Relaxed structures from a DFT study of AlCl3 adsorbed on bare Re(0001)

They can include metastable forms and reference structures, such as a clean host or a free molecule. Learned potentials proposed many of the starting structures, and made any amorphous part.

A slab (AlCl3Re64), relaxed in r2SCAN+rVV10 with the first 32 atoms held:
68
Lattice="11.0061 0 0 -5.503 9.5315 0 0 0 28" pbc="T T F"
Re 0 1.589 5
Re 2.752 1.589 5
Re 5.503 1.589 5
Re 8.255 1.589 5
Re -1.376 3.971 5
Re 1.376 3.971 5
Re 4.127 3.971 5
Re 6.879 3.971 5
Re -2.752 6.354 5
Re 0 6.354 5
Re 2.752 6.354 5
Re 5.503 6.354 5
Re -4.127 8.737 5
Re -1.376 8.737 5
Re 1.376 8.737 5
Re 4.127 8.737 5
Re 1.376 0.794 7.226
Re 4.127 0.794 7.226
Re 6.879 0.794 7.226
Re 9.63 0.794 7.226
Re 0 3.177 7.226
Re 2.752 3.177 7.226
Re 5.503 3.177 7.226
Re 8.255 3.177 7.226
Re -1.376 5.56 7.226
Re 1.376 5.56 7.226
Re 4.127 5.56 7.226
Re 6.879 5.56 7.226
Re -2.752 7.943 7.226
Re 0 7.943 7.226
Re 2.752 7.943 7.226
Re 5.503 7.943 7.226
Re 0.003 1.586 9.51
Re 5.495 1.587 9.51
Re 8.25 1.588 9.507
Re -1.378 3.975 9.507
Re 1.377 3.977 9.51
Re 4.122 3.978 9.512
Re 6.873 3.974 9.51
Re -2.755 6.362 9.511
Re 0.001 6.356 9.514
Re 2.749 6.355 9.522
Re 5.494 6.354 9.512
Re 1.374 8.734 9.514
Re 4.122 8.732 9.51
Re 2.748 1.576 9.552
Re -4.119 8.745 9.552
Re -1.391 8.746 9.555
Re 6.893 0.797 11.587
Re 9.611 0.797 11.583
Re -0.013 3.191 11.583
Re 2.753 3.203 11.583
Re 5.514 3.192 11.589
Re 8.254 3.177 11.608
Re -1.372 5.545 11.587
Re 6.87 5.542 11.589
Re 1.378 5.558 11.606
Re 4.126 5.56 11.611
Re 0.024 7.929 11.589
Re 2.753 7.941 11.606
Re 5.481 7.928 11.583
Re 1.308 0.832 11.666
Re 4.189 0.829 11.661
Re -2.751 7.871 11.662
Al -2.748 9.527 13.751
Cl 0.948 1.027 14.371
Cl 4.554 1.032 14.38
Cl -2.753 7.449 14.376

A slab (AlCl3Re64), relaxed in r2SCAN+rVV10 with the first 32 atoms held:
68
Lattice="11.0061 0 0 -5.503 9.5315 0 0 0 28" pbc="T T F"
Re 0 1.589 5
Re 2.752 1.589 5
Re 5.503 1.589 5
Re 8.255 1.589 5
Re -1.376 3.971 5
Re 1.376 3.971 5
Re 4.127 3.971 5
Re 6.879 3.971 5
Re -2.752 6.354 5
Re 0 6.354 5
Re 2.752 6.354 5
Re 5.503 6.354 5
Re -4.127 8.737 5
Re -1.376 8.737 5
Re 1.376 8.737 5
Re 4.127 8.737 5
Re 1.376 0.794 7.226
Re 4.127 0.794 7.226
Re 6.879 0.794 7.226
Re 9.63 0.794 7.226
Re 0 3.177 7.226
Re 2.752 3.177 7.226
Re 5.503 3.177 7.226
Re 8.255 3.177 7.226
Re -1.376 5.56 7.226
Re 1.376 5.56 7.226
Re 4.127 5.56 7.226
Re 6.879 5.56 7.226
Re -2.752 7.943 7.226
Re 0 7.943 7.226
Re 2.752 7.943 7.226
Re 5.503 7.943 7.226
Re 0.003 1.587 9.518
Re 2.742 1.587 9.518
Re 5.5 1.591 9.511
Re 8.249 1.59 9.509
Re -1.378 3.973 9.509
Re 1.373 3.976 9.516
Re 4.121 3.974 9.511
Re 6.873 3.97 9.511
Re -2.755 6.361 9.52
Re -0.001 6.354 9.518
Re 2.745 6.352 9.515
Re 5.498 6.361 9.518
Re -1.385 8.734 9.521
Re 1.372 8.736 9.509
Re 4.129 8.734 9.517
Re -4.131 8.738 9.585
Re 4.143 0.805 11.583
Re 6.877 0.801 11.605
Re 9.609 0.805 11.582
Re -0.016 3.192 11.586
Re 2.766 3.191 11.591
Re 5.506 3.173 11.612
Re 8.246 3.173 11.604
Re -1.373 5.539 11.589
Re 4.121 5.537 11.59
Re 6.875 5.538 11.582
Re 1.376 5.558 11.609
Re 0.017 7.948 11.589
Re 2.729 7.946 11.585
Re 1.373 0.867 11.66
Re -2.688 7.904 11.663
Re 5.436 7.906 11.66
Al -4.134 8.734 13.781
Cl 1.373 1.28 14.391
Cl -2.341 7.684 14.393
Cl 5.062 7.703 14.384

A slab (AlCl3Re64), relaxed in r2SCAN+rVV10 with the first 32 atoms held:
68
Lattice="11.0061 0 0 -5.503 9.5315 0 0 0 28" pbc="T T F"
Re 0 1.589 5
Re 2.752 1.589 5
Re 5.503 1.589 5
Re 8.255 1.589 5
Re -1.376 3.971 5
Re 1.376 3.971 5
Re 4.127 3.971 5
Re 6.879 3.971 5
Re -2.752 6.354 5
Re 0 6.354 5
Re 2.752 6.354 5
Re 5.503 6.354 5
Re -4.127 8.737 5
Re -1.376 8.737 5
Re 1.376 8.737 5
Re 4.127 8.737 5
Re 1.376 0.794 7.226
Re 4.127 0.794 7.226
Re 6.879 0.794 7.226
Re 9.63 0.794 7.226
Re 0 3.177 7.226
Re 2.752 3.177 7.226
Re 5.503 3.177 7.226
Re 8.255 3.177 7.226
Re -1.376 5.56 7.226
Re 1.376 5.56 7.226
Re 4.127 5.56 7.226
Re 6.879 5.56 7.226
Re -2.752 7.943 7.226
Re 0 7.943 7.226
Re 2.752 7.943 7.226
Re 5.503 7.943 7.226
Re 2.749 1.59 9.515
Re 5.505 1.593 9.513
Re 8.259 1.59 9.528
Re -1.377 3.972 9.518
Re 1.373 3.969 9.513
Re 4.126 3.97 9.518
Re 6.876 3.972 9.517
Re 2.752 6.346 9.505
Re -2.754 6.352 9.513
Re -0.004 6.356 9.52
Re 5.5 6.365 9.525
Re -4.136 8.736 9.524
Re -1.38 8.739 9.506
Re 1.361 8.738 9.511
Re 0.002 1.594 9.562
Re 4.13 8.738 9.562
Re 1.423 0.779 11.633
Re 4.129 0.799 11.594
Re 6.89 0.788 11.611
Re 0.004 3.233 11.634
Re 2.776 3.193 11.603
Re 5.498 3.165 11.614
Re 8.228 3.189 11.598
Re -1.372 5.554 11.599
Re 1.382 5.56 11.598
Re 4.111 5.568 11.61
Re 6.887 5.551 11.593
Re 0.007 7.946 11.607
Re 2.7 7.915 11.613
Re -2.733 7.951 11.581
Re 9.593 0.794 11.674
Re 5.534 7.913 11.667
Cl 0.028 1.661 13.561
Al 3.673 8.545 13.856
Cl 5.689 7.732 14.292
Cl 2.837 9.264 15.642

A slab (AlCl3Re64), relaxed in rev-vdW-DF2 with the first 32 atoms held:
68
Lattice="11.06 0 0 -5.53 9.5782 0 0 0 28.1372" pbc="T T F"
Re 0 1.597 5.024
Re 2.765 1.597 5.024
Re 5.53 1.597 5.024
Re 8.295 1.597 5.024
Re -1.383 3.99 5.024
Re 1.383 3.99 5.024
Re 4.147 3.99 5.024
Re 6.913 3.99 5.024
Re -2.766 6.385 5.024
Re 0 6.385 5.024
Re 2.766 6.385 5.024
Re 5.53 6.385 5.024
Re -4.147 8.78 5.024
Re -1.383 8.78 5.024
Re 1.383 8.78 5.024
Re 4.147 8.78 5.024
Re 1.383 0.798 7.261
Re 4.147 0.798 7.261
Re 6.913 0.798 7.261
Re 9.677 0.798 7.261
Re 0 3.193 7.261
Re 2.765 3.193 7.261
Re 5.53 3.193 7.261
Re 8.295 3.193 7.261
Re -1.383 5.587 7.261
Re 1.383 5.587 7.261
Re 4.147 5.587 7.261
Re 6.913 5.587 7.261
Re -2.766 7.982 7.261
Re 0 7.982 7.261
Re 2.765 7.982 7.261
Re 5.53 7.982 7.261
Re 0.004 1.594 9.552
Re 2.763 1.583 9.595
Re 5.523 1.595 9.553
Re 8.292 1.595 9.55
Re -1.383 3.994 9.55
Re 1.385 3.996 9.553
Re 4.143 3.997 9.555
Re 6.907 3.994 9.553
Re -2.768 6.392 9.553
Re 0.002 6.388 9.557
Re 2.764 6.386 9.564
Re 5.522 6.386 9.555
Re -4.138 8.788 9.595
Re -1.397 8.789 9.598
Re 1.381 8.777 9.557
Re 4.144 8.775 9.554
Re 6.928 0.801 11.643
Re 9.66 0.801 11.639
Re -0.011 3.206 11.639
Re 2.768 3.219 11.641
Re 5.542 3.207 11.646
Re -1.377 5.572 11.643
Re 6.906 5.569 11.646
Re 0.025 7.967 11.645
Re 5.509 7.966 11.641
Re 1.317 0.836 11.719
Re 4.208 0.832 11.714
Re 8.295 3.193 11.661
Re 1.385 5.585 11.662
Re 4.148 5.587 11.667
Re -2.764 7.912 11.715
Re 2.768 7.981 11.662
Al -2.759 9.575 13.82
Cl 0.957 1.044 14.442
Cl 4.576 1.049 14.453
Cl -2.768 7.486 14.454

A slab (AlCl3Re64), relaxed in vdW-DF2 with the first 32 atoms held:
68
Lattice="11.3362 0 0 -5.6681 9.8175 0 0 0 28.84" pbc="T T F"
Re 0 1.637 5.15
Re 2.835 1.637 5.15
Re 5.668 1.637 5.15
Re 8.503 1.637 5.15
Re -1.417 4.09 5.15
Re 1.417 4.09 5.15
Re 4.251 4.09 5.15
Re 7.085 4.09 5.15
Re -2.835 6.545 5.15
Re 0 6.545 5.15
Re 2.835 6.545 5.15
Re 5.668 6.545 5.15
Re -4.251 8.999 5.15
Re -1.417 8.999 5.15
Re 1.417 8.999 5.15
Re 4.251 8.999 5.15
Re 1.417 0.818 7.443
Re 4.251 0.818 7.443
Re 7.085 0.818 7.443
Re 9.919 0.818 7.443
Re 0 3.272 7.443
Re 2.835 3.272 7.443
Re 5.668 3.272 7.443
Re 8.503 3.272 7.443
Re -1.417 5.727 7.443
Re 1.417 5.727 7.443
Re 4.251 5.727 7.443
Re 7.085 5.727 7.443
Re -2.835 8.181 7.443
Re 0 8.181 7.443
Re 2.835 8.181 7.443
Re 5.668 8.181 7.443
Re 0.005 1.633 9.796
Re 2.831 1.622 9.845
Re 5.66 1.635 9.796
Re 8.499 1.636 9.795
Re -1.418 4.094 9.794
Re 1.419 4.096 9.795
Re 4.246 4.096 9.797
Re 7.08 4.094 9.798
Re 0.001 6.548 9.798
Re 2.832 6.546 9.808
Re 5.66 6.546 9.797
Re -2.837 6.553 9.797
Re -4.241 9.009 9.845
Re -1.433 9.009 9.847
Re 1.415 8.996 9.798
Re 4.248 8.995 9.795
Re 7.096 0.821 11.933
Re 9.906 0.82 11.929
Re -0.008 3.283 11.929
Re 2.837 3.302 11.931
Re 5.677 3.283 11.935
Re -1.414 5.716 11.933
Re 7.08 5.713 11.935
Re 0.028 8.165 11.936
Re 5.644 8.164 11.931
Re 4.305 0.848 12.011
Re 1.358 0.852 12.018
Re 8.503 3.272 11.954
Re 1.417 5.724 11.952
Re 4.252 5.726 11.957
Re -2.833 8.119 12.011
Re 2.837 8.182 11.952
Al -2.824 9.811 14.245
Cl 1.029 1.042 14.923
Cl 4.644 1.045 14.948
Cl -2.834 7.728 14.949
